Relaxed crystal structures

BaRuB (P4/nmm), relaxed in r2SCAN:
{"group": "P4/nmm", "origin": 2, "cell": {"a": 4.065, "c": 9.35}, "sites": [["Ba", "2c", 0.25, 0.25, 0.2758], ["Ru", "2a", 0.75, 0.25, 0], ["B", "2c", 0.25, 0.25, 0.9372]]}

NiIrB (Fdd2), relaxed in r2SCAN:
{"group": "Fdd2", "cell": {"a": 8.402, "b": 9.746, "c": 6.524}, "sites": [["Ni", "16b", 0.0746, 0.1143, 0], ["Ir", "16b", 0.0272, 0.1356, 0.4266], ["B", "16b", 0.0483, 0.2217, 0.7108]]}

NiIrB (P21/m), relaxed in r2SCAN:
{"group": "P2_1/m", "cell": {"a": 5.357, "b": 2.796, "c": 4.531, "beta": 108.92}, "sites": [["Ir", "2e", 0.0653, 0.25, 0.2764], ["Ni", "2e", 0.5719, 0.25, 0.2628], ["B", "2e", 0.2904, 0.75, 0.1114]]}

MoTcB (Cmcm), relaxed in r2SCAN:
{"group": "Cmcm", "cell": {"a": 3.117, "b": 14.74, "c": 3.052}, "sites": [["Mo", "4c", 0, 0.0835, 0.25], ["Tc", "4c", 0, 0.3027, 0.25], ["B", "4c", 0, 0.4657, 0.25]]}
